Relaxed structures from a DFT study of the etch step (*NH)3SiF + HCl(g) → (*NH)2SiClF + *NH2 (HCl breaking the Si-N back bond; NH in place of three of the site's O neighbours) on α-cristobalite SiO2(101) with 4.9 single silanols per nm²

They can include metastable forms and reference structures, such as a clean host or a free molecule. Learned potentials proposed many of the starting structures, and made any amorphous part.

A slab (ClFH19N3O60Si32), relaxed in r2SCAN+rVV10 with the first 40 atoms held:
116
Lattice="12.8567 0 0 -2.0524 12.6918 0 0 0 22.5" pbc="T T F"
H 7.08 2.814 6
H 3.353 5.987 6
H -0.375 9.16 6
H 8.755 12.333 6
H 1.73 0.184 6.474
H 10.859 3.357 6.474
H 7.132 6.53 6.474
H 3.405 9.703 6.474
O 5.86 1.102 7.332
O 2.133 4.275 7.332
O 11.262 7.448 7.332
O 7.535 10.621 7.332
Si 6.589 2.542 7.355
Si 2.862 5.715 7.355
Si -0.866 8.888 7.355
Si 8.264 12.061 7.355
Si 2.254 0.294 7.843
O 9.266 0.518 7.774
Si 11.383 3.467 7.843
O 5.539 3.691 7.774
Si 7.656 6.64 7.843
O 1.812 6.864 7.774
Si 3.929 9.813 7.843
O 10.942 10.037 7.774
O 0 2.816 7.898
O 9.129 5.989 7.898
O 5.402 9.162 7.898
O 1.675 12.335 7.898
Si 5.232 0.017 8.345
O 2.383 1.84 8.29
Si 1.505 3.19 8.345
O 11.512 5.013 8.29
Si 10.634 6.363 8.345
O 7.785 8.186 8.29
Si 6.907 9.536 8.345
O 4.058 11.358 8.29
O 7.806 2.577 8.414
O 4.078 5.75 8.414
O 0.351 8.923 8.414
O 9.48 12.096 8.414
Si 10.779 11.239 8.847
Si 9.103 1.717 8.856
O 10.407 2.671 8.867
Si 5.378 4.893 8.852
O 6.68 5.845 8.864
Si 1.649 8.063 8.855
O 2.951 9.026 8.869
O -0.771 12.191 8.863
O 1.537 3.893 9.794
O 10.622 7 9.829
O 6.98 10.13 9.833
O 5.262 0.599 9.858
O 8.884 1.126 10.346
O 5.188 4.311 10.348
O 10.586 10.665 10.34
O 1.456 7.493 10.352
H 5.065 11.862 10.82
O 0.147 2.204 11.184
Si 0.851 3.656 11.226
Si 6.214 9.902 11.244
Si 4.608 0.504 11.34
O 9.139 5.389 11.281
Si 9.943 6.798 11.278
O 5.557 8.421 11.323
H 4.035 10.64 11.252
N 4.957 11.034 11.393
O 3.469 1.665 11.496
O 1.889 11.724 11.468
O -0.201 4.832 11.557
O 8.958 8.037 11.61
Si 9.455 1.329 11.861
Si 5.662 4.492 11.886
Si 1.936 7.686 11.889
Si 11.091 10.895 11.86
O 10.962 0.76 11.966
O 7.128 3.861 12.131
O 3.401 7.053 12.108
O -0.296 10.261 12.063
O 9.517 2.914 12.183
O -1.586 12.463 12.21
Si 12.482 1.146 12.3
O 5.765 6.027 12.322
O 2.074 9.253 12.269
O 2.005 3.716 12.363
Si 8.673 4.277 12.376
O 11.115 6.81 12.397
Si 4.943 7.411 12.435
O 7.388 10.061 12.367
Si 1.226 10.617 12.461
N 5.736 0.887 12.566
Si 3.263 2.762 12.682
Si -0.421 5.937 12.729
Si 8.712 9.19 12.729
H 5.654 1.884 12.769
O 4.613 3.657 12.807
O 0.862 6.918 12.826
O 10.005 10.168 12.816
N 8.574 0.381 12.965
H 7.035 12.227 13.195
Si 7.003 0.404 13.594
O -0.21 1.823 13.772
O 8.888 4.887 13.864
O 5.051 8.04 13.918
O 1.27 11.162 13.988
O 2.863 2.035 14.084
O -0.767 5.193 14.135
H 0.679 1.764 14.15
H 9.792 4.866 14.205
H 5.931 8.255 14.25
O 8.348 8.521 14.165
H -0.347 4.345 14.315
H 3.358 1.257 14.358
H 8.829 7.739 14.446
H 2.13 11.121 14.424
Cl 4.586 11.369 14.64
F 6.944 1.554 14.697
